Relaxed structures: Pm-3m YPd3(110) on Fm-3m Cu(110)

3 cells of YPd3(110) on 8 of Cu(110), with [1-11] along [001]; the film is strained by +0.9% and +0.9% in the plane and −0.6% along its normal. The learned potential PET-MAD placed the film on the substrate, for up to three pairs of terminations. DFT then relaxed up to 6 Å on each side of the interface, with the rest of the substrate held and the rest of the film rigid, and the same atoms of each slab alone.

The interface (80 Cu, 36 Pd and 12 Y atoms), relaxed in r2SCAN+rVV10:
128
Lattice="0 7.1388 0 -10.0957 0 0 0 0 35.84" pbc="T T F"
Cu -8.83 1.783 6.624
Cu -6.306 1.783 6.624
Cu -3.782 1.783 6.624
Cu -1.258 1.783 6.624
Cu -8.83 5.352 6.624
Cu -6.306 5.352 6.624
Cu -3.782 5.352 6.624
Cu -1.258 5.352 6.624
Cu -10.092 3.568 7.759
Cu -7.568 3.568 7.759
Cu -5.044 3.568 7.759
Cu -2.52 3.568 7.759
Cu -10.092 7.137 7.759
Cu -7.568 7.137 7.759
Cu -5.044 7.137 7.759
Cu -2.52 7.137 7.759
Cu -8.829 1.785 9.056
Cu -6.305 1.785 9.056
Cu -3.781 1.785 9.056
Cu -1.257 1.785 9.056
Cu -8.829 5.354 9.056
Cu -6.305 5.354 9.056
Cu -3.781 5.354 9.056
Cu -1.257 5.354 9.056
Cu -10.094 0 10.291
Cu -7.57 0 10.291
Cu -5.046 0 10.291
Cu -2.523 0 10.291
Cu -10.094 3.569 10.291
Cu -7.57 3.569 10.291
Cu -5.046 3.569 10.291
Cu -2.523 3.569 10.291
Cu -8.834 1.785 11.53
Cu -6.31 1.785 11.53
Cu -3.786 1.785 11.53
Cu -1.262 1.785 11.53
Cu -8.834 5.354 11.53
Cu -6.31 5.354 11.53
Cu -3.786 5.354 11.53
Cu -1.262 5.354 11.53
Cu -5.049 3.574 12.738
Cu -10.091 0.006 12.844
Cu -7.598 0.009 12.809
Cu -5.052 0 12.759
Cu -7.593 3.561 12.813
Cu -2.505 3.58 12.803
Cu -0.003 3.563 12.845
Cu -2.501 7.132 12.805
Cu -6.33 1.78 14.047
Cu -3.765 1.782 13.971
Cu -6.338 5.365 13.982
Cu -8.856 1.79 14.134
Cu -3.769 5.367 14.053
Cu -1.235 5.366 14.111
Cu -1.262 1.778 14.161
Cu -8.84 5.349 14.156
Cu -5.034 0.005 15.222
Cu -5.052 3.578 15.155
Cu -2.497 3.615 15.325
Cu -7.601 0.017 15.363
Cu -7.6 3.549 15.375
Cu -0.012 3.576 15.438
Cu -10.088 7.135 15.44
Cu -2.505 7.113 15.365
Cu -3.77 1.804 16.339
Cu -6.271 5.374 16.359
Cu -6.339 1.748 16.546
Cu -3.751 5.386 16.612
Cu -8.921 1.766 16.705
Cu -1.209 5.415 16.673
Cu -1.317 1.696 16.769
Cu -8.746 5.378 16.774
Cu -5.03 3.51 17.511
Cu -4.942 0.069 17.675
Cu -2.422 3.68 17.807
Cu -7.569 3.408 17.908
Cu -10.06 3.595 17.949
Cu -7.597 0.225 18.016
Cu -10.056 7.042 18.079
Cu -3.478 1.672 18.619
Pd -6.268 5.442 18.765
Pd -2.485 6.415 18.752
Pd -5.938 1.899 19.317
Pd -1.1 1.808 19.361
Pd -8.783 5.132 19.484
Pd -4.102 4.169 19.653
Y -8.505 1.942 20.554
Y -1.53 4.37 20.667
Pd -0.178 6.841 20.745
Y -4.912 6.722 20.787
Pd -6.672 4.109 20.93
Pd -3.335 1.961 21.018
Pd -7.603 6.65 22.039
Pd -5.922 1.834 22.207
Pd -0.809 1.983 22.207
Pd -9.22 4.313 22.162
Pd -2.499 6.679 22.233
Pd -4.146 4.332 22.319
Pd -8.394 1.919 23.544
Pd -1.627 4.315 23.602
Y -10.05 6.702 23.634
Pd -5.058 6.686 23.628
Y -3.354 1.92 23.727
Y -6.717 4.309 23.673
Pd -5.866 1.931 25.066
Pd -0.821 1.927 25.064
Pd -9.231 4.31 25.066
Pd -4.186 4.306 25.064
Pd -7.552 6.686 25.064
Pd -2.501 6.69 25.066
Y -8.394 1.929 26.475
Pd -3.343 1.928 26.53
Pd -6.708 4.308 26.53
Y -1.663 4.309 26.475
Pd -10.073 6.687 26.53
Y -5.028 6.688 26.475
Pd -5.861 1.94 27.993
Pd -0.83 1.915 27.988
Pd -9.226 4.32 27.993
Pd -4.195 4.295 27.988
Pd -7.56 6.674 27.988
Pd -2.495 6.7 27.993
Pd -8.393 1.928 29.233
Pd -1.662 4.307 29.233
Pd -5.027 6.687 29.233
Y -3.343 1.933 29.281
Y -6.708 4.312 29.281
Y -10.073 6.692 29.281

The strained slab of Pm-3m YPd3(110) alone (36 Pd and 12 Y atoms), relaxed in r2SCAN+rVV10:
48
Lattice="0 7.1388 0 -10.0957 0 0 0 0 23.04" pbc="T T F"
Pd -0.852 1.904 6.634
Pd -5.839 1.976 6.635
Pd -4.216 4.284 6.634
Pd -9.204 4.355 6.635
Pd -7.582 6.663 6.634
Pd -2.474 6.734 6.635
Y -8.393 1.94 7.858
Pd -3.345 1.94 7.912
Pd -6.71 4.32 7.913
Y -1.663 4.319 7.858
Pd -10.076 6.699 7.913
Y -5.028 6.699 7.858
Pd -5.876 1.931 9.359
Pd -0.815 1.949 9.358
Pd -9.241 4.311 9.358
Pd -4.18 4.329 9.358
Pd -7.546 6.709 9.358
Pd -2.511 6.69 9.358
Y -3.346 1.94 10.737
Y -6.711 4.319 10.737
Y -10.076 6.699 10.737
Pd -8.394 1.94 10.763
Pd -1.663 4.32 10.763
Pd -5.028 6.7 10.763
Pd -5.868 1.943 12.186
Pd -0.824 1.939 12.184
Pd -9.234 4.322 12.186
Pd -4.189 4.318 12.184
Pd -7.554 6.698 12.184
Pd -2.503 6.702 12.186
Y -8.396 1.941 13.595
Pd -3.345 1.94 13.65
Pd -6.711 4.319 13.65
Y -1.666 4.321 13.595
Pd -10.076 6.699 13.65
Y -5.031 6.7 13.595
Pd -0.832 1.927 15.108
Pd -5.863 1.952 15.113
Pd -9.228 4.332 15.113
Pd -4.197 4.307 15.108
Pd -7.562 6.686 15.108
Pd -2.498 6.712 15.113
Pd -8.395 1.94 16.353
Y -3.345 1.945 16.401
Y -6.71 4.324 16.401
Pd -1.665 4.319 16.353
Y -10.075 6.704 16.401
Pd -5.03 6.699 16.353

The interface (80 Cu, 36 Pd and 12 Y atoms), relaxed in r2SCAN+rVV10:
128
Lattice="0 7.1388 0 -10.0957 0 0 0 0 38.4" pbc="T T F"
Cu -8.83 1.783 7.588
Cu -6.306 1.783 7.588
Cu -3.782 1.783 7.588
Cu -1.258 1.783 7.588
Cu -8.83 5.352 7.588
Cu -6.306 5.352 7.588
Cu -3.782 5.352 7.588
Cu -1.258 5.352 7.588
Cu -10.092 3.568 8.723
Cu -7.568 3.568 8.723
Cu -5.044 3.568 8.723
Cu -2.52 3.568 8.723
Cu -10.092 7.137 8.723
Cu -7.568 7.137 8.723
Cu -5.044 7.137 8.723
Cu -2.52 7.137 8.723
Cu -8.829 1.785 10.02
Cu -6.305 1.785 10.02
Cu -3.781 1.785 10.02
Cu -1.257 1.785 10.02
Cu -8.829 5.354 10.02
Cu -6.305 5.354 10.02
Cu -3.781 5.354 10.02
Cu -1.257 5.354 10.02
Cu -10.094 0 11.255
Cu -7.57 0 11.255
Cu -5.046 0 11.255
Cu -2.523 0 11.255
Cu -10.094 3.569 11.255
Cu -7.57 3.569 11.255
Cu -5.046 3.569 11.255
Cu -2.523 3.569 11.255
Cu -8.834 1.785 12.493
Cu -6.31 1.785 12.493
Cu -3.786 1.785 12.493
Cu -1.262 1.785 12.493
Cu -8.834 5.354 12.493
Cu -6.31 5.354 12.493
Cu -3.786 5.354 12.493
Cu -1.262 5.354 12.493
Cu -7.575 3.573 13.744
Cu -2.519 0.001 13.766
Cu -10.09 3.572 13.777
Cu -5.055 3.57 13.765
Cu -2.528 3.569 13.758
Cu -7.582 7.135 13.772
Cu -5.045 7.137 13.756
Cu -0.002 7.136 13.751
Cu -6.317 1.77 14.994
Cu -3.79 1.784 15.049
Cu -1.262 1.8 15.004
Cu -1.263 5.333 15.049
Cu -8.84 5.356 15.041
Cu -6.315 5.372 15.043
Cu -3.788 5.352 15.018
Cu -8.838 1.784 15.057
Cu -7.578 3.582 16.213
Cu -0.005 7.132 16.23
Cu -5.059 3.583 16.281
Cu -2.534 3.572 16.276
Cu -5.05 7.13 16.271
Cu -2.524 7.122 16.277
Cu -10.081 3.571 16.366
Cu -7.597 7.135 16.353
Cu -6.305 1.785 17.422
Cu -1.271 1.793 17.446
Cu -3.808 5.339 17.511
Cu -8.831 1.786 17.62
Cu -3.795 1.78 17.609
Cu -1.243 5.322 17.606
Cu -8.851 5.36 17.586
Cu -6.354 5.384 17.602
Cu -10.043 0.01 18.631
Cu -7.635 3.586 18.604
Cu -2.524 3.581 18.738
Cu -5.095 7.114 18.727
Cu -5.099 3.569 18.801
Cu -2.536 7.089 18.754
Cu -9.99 3.832 19.287
Cu -7.804 6.632 19.493
Pd -6.52 1.705 19.878
Pd -1.23 1.747 19.92
Pd -3.807 5.352 20.086
Pd -8.919 1.661 21.015
Y -3.872 1.695 21.029
Pd -1.988 3.936 21.238
Y -7.188 4.166 21.209
Y -0.57 6.321 21.158
Pd -5.758 6.598 21.202
Pd -4.667 4.1 22.53
Pd -8.142 6.477 22.538
Pd -1.344 1.604 22.621
Pd -6.393 1.766 22.616
Pd -9.701 4.027 22.562
Pd -3.056 6.441 22.565
Pd -3.878 1.686 23.932
Y -8.922 1.673 23.992
Pd -7.231 4.089 23.992
Pd -0.513 6.405 23.976
Y -5.564 6.457 24.045
Y -2.188 4.041 24.06
Pd -6.401 1.677 25.426
Pd -1.353 1.677 25.426
Pd -9.767 4.056 25.426
Pd -4.719 4.056 25.426
Pd -8.084 6.436 25.426
Pd -3.036 6.436 25.426
Y -3.875 1.679 26.824
Y -7.241 4.058 26.824
Y -0.51 6.438 26.824
Pd -8.912 1.696 26.888
Pd -2.181 4.075 26.888
Pd -5.546 6.455 26.888
Pd -1.336 1.701 28.24
Pd -4.702 4.081 28.24
Pd -8.067 6.46 28.24
Pd -6.417 1.657 28.326
Pd -9.782 4.036 28.326
Pd -3.052 6.416 28.326
Pd -3.915 1.625 29.578
Pd -7.28 4.004 29.578
Pd -0.549 6.384 29.578
Y -8.948 1.642 29.796
Y -2.217 4.021 29.796
Y -5.582 6.401 29.796
Pd -1.563 1.384 30.887
Pd -4.928 3.763 30.887
Pd -8.293 6.143 30.887

The strained slab of Pm-3m YPd3(110) alone (36 Pd and 12 Y atoms), relaxed in r2SCAN+rVV10:
48
Lattice="0 7.1388 0 -10.0957 0 0 0 0 24" pbc="T T F"
Pd -1.374 1.7 6.518
Pd -3.051 6.428 6.523
Pd -6.666 1.303 6.645
Y -3.919 1.691 7.7
Y -7.168 3.999 7.746
Y -0.533 6.461 7.736
Pd -9.018 1.75 7.82
Pd -2.186 4.072 7.807
Pd -5.498 6.337 7.824
Pd -8.046 6.454 9.033
Pd -4.706 4.039 9.147
Pd -9.726 4.115 9.103
Pd -6.393 1.705 9.235
Pd -1.374 1.689 9.206
Pd -3.016 6.448 9.213
Pd -7.256 4.087 10.549
Y -8.929 1.684 10.608
Pd -3.881 1.684 10.581
Y -2.176 4.066 10.61
Y -5.559 6.428 10.619
Pd -0.465 6.432 10.562
Pd -6.395 1.683 12.024
Pd -1.347 1.683 12.024
Pd -9.761 4.062 12.024
Pd -4.713 4.062 12.024
Pd -8.078 6.442 12.024
Pd -3.03 6.442 12.024
Y -3.869 1.684 13.421
Y -7.235 4.064 13.421
Y -0.504 6.444 13.421
Pd -8.906 1.702 13.485
Pd -2.175 4.082 13.485
Pd -5.54 6.461 13.485
Pd -1.33 1.707 14.837
Pd -4.696 4.087 14.837
Pd -8.061 6.466 14.837
Pd -6.411 1.663 14.923
Pd -9.776 4.042 14.923
Pd -3.046 6.422 14.923
Pd -3.909 1.631 16.175
Pd -7.274 4.01 16.175
Pd -0.543 6.39 16.175
Y -8.942 1.648 16.393
Y -2.211 4.027 16.393
Y -5.577 6.407 16.393
Pd -1.557 1.39 17.484
Pd -4.922 3.769 17.484
Pd -8.287 6.149 17.484

The interface (80 Cu, 36 Pd and 12 Y atoms), relaxed in r2SCAN+rVV10:
128
Lattice="0 7.1388 0 -10.0957 0 0 0 0 35.84" pbc="T T F"
Cu -8.83 1.783 6.559
Cu -6.306 1.783 6.559
Cu -3.782 1.783 6.559
Cu -1.258 1.783 6.559
Cu -8.83 5.352 6.559
Cu -6.306 5.352 6.559
Cu -3.782 5.352 6.559
Cu -1.258 5.352 6.559
Cu -10.092 3.568 7.694
Cu -7.568 3.568 7.694
Cu -5.044 3.568 7.694
Cu -2.52 3.568 7.694
Cu -10.092 7.137 7.694
Cu -7.568 7.137 7.694
Cu -5.044 7.137 7.694
Cu -2.52 7.137 7.694
Cu -8.829 1.785 8.992
Cu -6.305 1.785 8.992
Cu -3.781 1.785 8.992
Cu -1.257 1.785 8.992
Cu -8.829 5.354 8.992
Cu -6.305 5.354 8.992
Cu -3.781 5.354 8.992
Cu -1.257 5.354 8.992
Cu -10.094 0 10.227
Cu -7.57 0 10.227
Cu -5.046 0 10.227
Cu -2.523 0 10.227
Cu -10.094 3.569 10.227
Cu -7.57 3.569 10.227
Cu -5.046 3.569 10.227
Cu -2.523 3.569 10.227
Cu -8.834 1.785 11.465
Cu -6.31 1.785 11.465
Cu -3.786 1.785 11.465
Cu -1.262 1.785 11.465
Cu -8.834 5.354 11.465
Cu -6.31 5.354 11.465
Cu -3.786 5.354 11.465
Cu -1.262 5.354 11.465
Cu -10.083 0.001 12.684
Cu -10.094 3.57 12.707
Cu -2.549 3.578 12.674
Cu -2.539 7.134 12.724
Cu -7.563 0.004 12.756
Cu -7.544 3.552 12.764
Cu -5.045 3.572 12.806
Cu -5.072 7.136 12.754
Cu -1.262 1.803 13.911
Cu -8.806 1.818 14.025
Cu -3.82 1.757 14.041
Cu -8.829 5.304 13.955
Cu -1.275 5.346 13.972
Cu -3.834 5.396 14.04
Cu -6.308 1.801 14.097
Cu -6.34 5.315 14.102
Cu -2.617 3.612 15.054
Cu -0.016 7.136 15.082
Cu -2.489 0.001 15.21
Cu -0.01 3.563 15.217
Cu -7.643 7.1 15.247
Cu -5.107 7.088 15.29
Cu -7.559 3.542 15.449
Cu -5.092 3.632 15.45
Cu -1.533 1.951 16.311
Cu -8.863 5.363 16.381
Cu -6.59 1.54 16.619
Cu -4.061 1.684 16.599
Cu -9.104 1.82 16.555
Cu -1.312 5.081 16.561
Cu -6.364 5.545 16.786
Cu -3.577 6.367 17.118
Cu -0.578 0.02 17.317
Cu -3.287 3.883 17.271
Cu -5.816 3.281 17.914
Cu -8.111 0.137 17.989
Cu -0.971 3.173 18.256
Cu -2.465 1.122 18.395
Cu -9.607 5.367 18.538
Cu -4.769 5.14 18.689
Y -5.317 0.691 19.323
Y -8.437 2.926 19.337
Pd -7.124 5.407 19.398
Pd -0.151 0.777 19.585
Pd -3.57 3.045 19.583
Y -2.021 5.552 19.584
Pd -6.06 3.111 20.8
Pd -7.757 0.661 20.855
Pd -1.011 3.122 20.882
Pd -2.764 0.743 20.962
Pd -9.492 5.417 21.009
Pd -4.42 5.567 21.078
Pd -5.292 0.767 22.282
Pd -8.582 3.06 22.259
Y -0.198 0.726 22.418
Y -3.564 3.109 22.428
Y -6.959 5.465 22.379
Pd -1.887 5.485 22.377
Pd -6.106 3.094 23.747
Pd -7.767 0.728 23.759
Pd -2.743 0.714 23.781
Pd -1.028 3.113 23.758
Pd -9.456 5.469 23.798
Pd -4.43 5.494 23.818
Y -5.255 0.722 25.25
Pd -0.208 0.723 25.204
Y -8.62 3.102 25.25
Pd -3.573 3.102 25.204
Pd -6.938 5.482 25.204
Y -1.89 5.481 25.25
Pd -7.789 0.707 26.609
Pd -2.721 0.738 26.609
Pd -6.086 3.117 26.609
Pd -1.058 3.087 26.609
Pd -9.451 5.497 26.609
Pd -4.423 5.467 26.609
Pd -5.251 0.724 28.062
Y -0.203 0.723 28.113
Pd -8.616 3.103 28.062
Y -3.569 3.103 28.113
Y -6.934 5.482 28.113
Pd -1.886 5.483 28.062
Pd -2.758 0.68 29.344
Pd -7.745 0.766 29.343
Pd -6.123 3.059 29.344
Pd -1.015 3.145 29.343
Pd -9.489 5.439 29.344
Pd -4.38 5.525 29.343

The strained slab of Pm-3m YPd3(110) alone (36 Pd and 12 Y atoms), relaxed in r2SCAN+rVV10:
48
Lattice="0 7.1388 0 -10.0957 0 0 0 0 23.04" pbc="T T F"
Y -5.257 0.716 6.659
Pd -0.21 0.715 6.69
Y -8.622 3.096 6.658
Pd -3.575 3.094 6.69
Pd -6.941 5.473 6.69
Y -1.892 5.475 6.658
Pd -7.779 0.723 7.909
Pd -2.736 0.706 7.909
Pd -6.101 3.086 7.91
Pd -1.049 3.103 7.908
Pd -9.466 5.466 7.91
Pd -4.414 5.482 7.908
Pd -5.257 0.715 9.388
Y -0.209 0.715 9.448
Pd -8.623 3.095 9.388
Y -3.574 3.095 9.448
Y -6.94 5.474 9.448
Pd -1.892 5.474 9.388
Pd -7.774 0.724 10.829
Pd -2.74 0.706 10.829
Pd -6.106 3.085 10.829
Pd -1.044 3.104 10.829
Pd -9.471 5.465 10.829
Pd -4.409 5.483 10.829
Y -5.257 0.714 12.302
Pd -0.21 0.715 12.257
Y -8.623 3.094 12.302
Pd -3.575 3.094 12.257
Pd -6.941 5.474 12.257
Y -1.892 5.473 12.302
Pd -7.791 0.7 13.662
Pd -2.723 0.73 13.662
Pd -6.088 3.109 13.662
Pd -1.061 3.079 13.662
Pd -9.453 5.489 13.662
Pd -4.426 5.459 13.662
Pd -5.253 0.716 15.114
Pd -8.618 3.095 15.114
Pd -1.888 5.475 15.114
Y -0.206 0.715 15.166
Y -3.571 3.095 15.166
Y -6.936 5.474 15.166
Pd -2.76 0.672 16.396
Pd -7.747 0.758 16.395
Pd -6.126 3.051 16.396
Pd -1.017 3.137 16.395
Pd -9.491 5.431 16.396
Pd -4.382 5.517 16.395
